Relaxed structures: P4/nmm LaSF(001) on F-43m ZnSe(110)

4 cells of LaSF(001) on 3 of ZnSe(110), with [110] along [001]; the film is strained by +4.8% and −1.2% in the plane and −1.9% along its normal. The learned potential PET-MAD placed the film on the substrate, for up to three pairs of terminations. DFT then relaxed up to 6 Å on each side of the interface, with the rest of the substrate held and the rest of the film rigid, and the same atoms of each slab alone.

The interface (24 F, 24 La, 24 S, 30 Se and 30 Zn atoms), relaxed in r2SCAN+rVV10:
132
Lattice="0 5.6447 0 -11.9743 0 0 0 0 53.76" pbc="T T F"
Se -7.986 4.357 7.359
Se -3.995 4.357 7.359
Se -0.003 4.357 7.359
Zn -9.983 3.236 7.992
Zn -5.992 3.236 7.992
Zn -2 3.236 7.992
Zn -7.982 5.633 9.428
Zn -3.991 5.633 9.428
Zn 0.001 5.633 9.428
Se -9.979 1.408 9.529
Se -5.988 1.408 9.529
Se -1.996 1.408 9.529
Zn -9.977 2.833 11.528
Zn -5.986 2.833 11.528
Zn -1.994 2.833 11.528
Se -7.982 4.252 11.484
Se -3.991 4.252 11.484
Se 0 4.252 11.484
Zn -7.983 0 13.498
Zn -3.991 0 13.498
Zn 0 0 13.498
Se -9.979 1.411 13.498
Se -5.987 1.411 13.498
Se -1.996 1.411 13.498
Zn -9.979 2.822 15.493
Zn -5.987 2.822 15.493
Zn -1.996 2.822 15.493
Se -7.983 4.234 15.493
Se -3.991 4.234 15.493
Se 0 4.234 15.493
Zn -7.983 0 17.489
Zn -3.991 0 17.489
Zn 0 0 17.489
Se -9.979 1.411 17.489
Se -5.987 1.411 17.489
Se -1.996 1.411 17.489
Zn -9.979 2.822 19.485
Zn -5.987 2.822 19.485
Zn -1.996 2.822 19.485
Se -7.983 4.234 19.485
Se -3.991 4.234 19.485
Se 0 4.234 19.485
Zn -0.002 0.036 21.426
Se -9.968 1.409 21.469
Se -5.989 1.421 21.485
Se -2.011 1.409 21.468
Zn -7.953 5.626 21.507
Zn -4.026 5.626 21.507
Zn -9.965 2.894 23.402
Zn -2.017 2.891 23.403
Se -7.954 4.188 23.499
Se -4.029 4.185 23.498
Se -0.005 4.32 23.457
Zn -5.992 2.672 23.608
Zn -0.005 0.568 24.934
Zn -8.161 0.019 25.426
Zn -3.828 0.015 25.424
Se -5.993 1.103 25.458
Se -9.946 1.664 25.479
Se -2.042 1.658 25.479
S -8.822 5.159 27.745
S -3.179 5.159 27.746
S -0.016 2.547 28.165
S -6.005 2.585 28.298
La -8.992 2.451 28.688
La -3.016 2.45 28.689
La -6.004 5.329 28.808
La -0.018 5.282 28.897
F -10.426 1.013 30.272
F -7.593 1.038 30.309
F -4.416 1.039 30.308
F -1.583 1.014 30.272
F -10.421 3.953 30.308
F -1.588 3.952 30.308
F -4.409 3.95 30.373
F -7.6 3.95 30.374
La -6.005 2.51 31.775
La -0.017 2.495 31.844
La -8.978 5.311 31.92
La -3.032 5.311 31.921
S -8.999 2.493 32.668
S -3.011 2.493 32.668
S -6.005 5.315 32.668
S -0.018 5.315 32.668
S -6.003 2.493 34.764
S -0.016 2.493 34.764
S -8.996 5.315 34.764
S -3.009 5.315 34.764
La -8.998 2.492 35.56
La -3.011 2.492 35.56
La -6.005 5.314 35.56
La -0.018 5.314 35.56
F -10.496 1.081 37.115
F -7.502 1.082 37.118
F -4.509 1.081 37.115
F -1.515 1.082 37.118
F -10.496 3.905 37.118
F -7.502 3.903 37.115
F -4.509 3.905 37.118
F -1.515 3.903 37.115
La -6.004 2.493 38.672
La -0.017 2.493 38.672
La -8.998 5.316 38.672
La -3.01 5.316 38.672
S -8.999 2.493 39.469
S -3.011 2.493 39.469
S -6.005 5.315 39.469
S -0.018 5.315 39.469
S -6.003 2.493 41.565
S -0.016 2.493 41.565
S -8.996 5.315 41.565
S -3.009 5.315 41.565
La -9.006 2.49 42.36
La -3.019 2.49 42.36
La -6.012 5.313 42.36
La -0.025 5.313 42.36
F -10.499 1.079 43.929
F -7.5 1.079 43.929
F -4.511 1.079 43.929
F -1.513 1.079 43.929
F -10.493 3.901 43.929
F -7.505 3.901 43.929
F -4.506 3.901 43.929
F -1.518 3.901 43.929
La -6.006 2.486 45.5
La -0.019 2.486 45.5
La -9 5.309 45.5
La -3.013 5.309 45.5
S -9.003 2.491 46.376
S -3.016 2.491 46.376
S -6.01 5.314 46.376
S -0.022 5.314 46.376

The strained slab of P4/nmm LaSF(001) alone (24 F, 24 La and 24 S atoms), relaxed in r2SCAN+rVV10:
72
Lattice="0 5.6447 0 -11.9743 0 0 0 0 32" pbc="T T F"
S -6.014 2.507 6.77
S -0.027 2.507 6.77
S -9.008 5.33 6.77
S -3.02 5.33 6.77
La -9.007 2.507 7.642
La -3.02 2.507 7.642
La -6.013 5.329 7.642
La -0.026 5.329 7.642
F -10.504 1.095 9.199
F -7.51 1.096 9.199
F -4.517 1.095 9.199
F -1.523 1.096 9.199
F -10.504 3.919 9.199
F -7.51 3.918 9.199
F -4.516 3.919 9.199
F -1.523 3.918 9.199
La -6.013 2.507 10.747
La -0.026 2.507 10.747
La -9.006 5.329 10.747
La -3.019 5.329 10.747
S -9.008 2.507 11.552
S -3.02 2.507 11.552
S -6.014 5.329 11.552
S -0.027 5.329 11.552
S -6.012 2.506 13.648
S -0.025 2.506 13.648
S -9.005 5.329 13.648
S -3.018 5.329 13.648
La -9.007 2.506 14.444
La -3.02 2.506 14.444
La -6.014 5.328 14.444
La -0.026 5.328 14.444
F -10.505 1.095 15.999
F -7.511 1.096 16.002
F -4.517 1.095 15.999
F -1.524 1.096 16.002
F -10.505 3.919 16.002
F -7.511 3.917 15.999
F -4.518 3.919 16.002
F -1.524 3.917 15.999
La -6.013 2.507 17.557
La -0.026 2.507 17.557
La -9.006 5.33 17.557
La -3.019 5.33 17.557
S -9.008 2.507 18.353
S -3.02 2.507 18.353
S -6.014 5.329 18.353
S -0.027 5.329 18.353
S -6.012 2.506 20.449
S -0.025 2.506 20.449
S -9.005 5.329 20.449
S -3.018 5.329 20.449
La -9.014 2.504 21.244
La -3.027 2.504 21.244
La -6.021 5.327 21.244
La -0.034 5.327 21.244
F -10.507 1.092 22.813
F -7.509 1.093 22.813
F -4.52 1.092 22.813
F -1.522 1.093 22.813
F -10.502 3.915 22.813
F -7.514 3.915 22.813
F -4.515 3.915 22.813
F -1.527 3.915 22.813
La -6.015 2.5 24.384
La -0.028 2.5 24.384
La -9.008 5.323 24.384
La -3.021 5.323 24.384
S -9.012 2.505 25.26
S -3.025 2.505 25.26
S -6.018 5.328 25.26
S -0.031 5.328 25.26
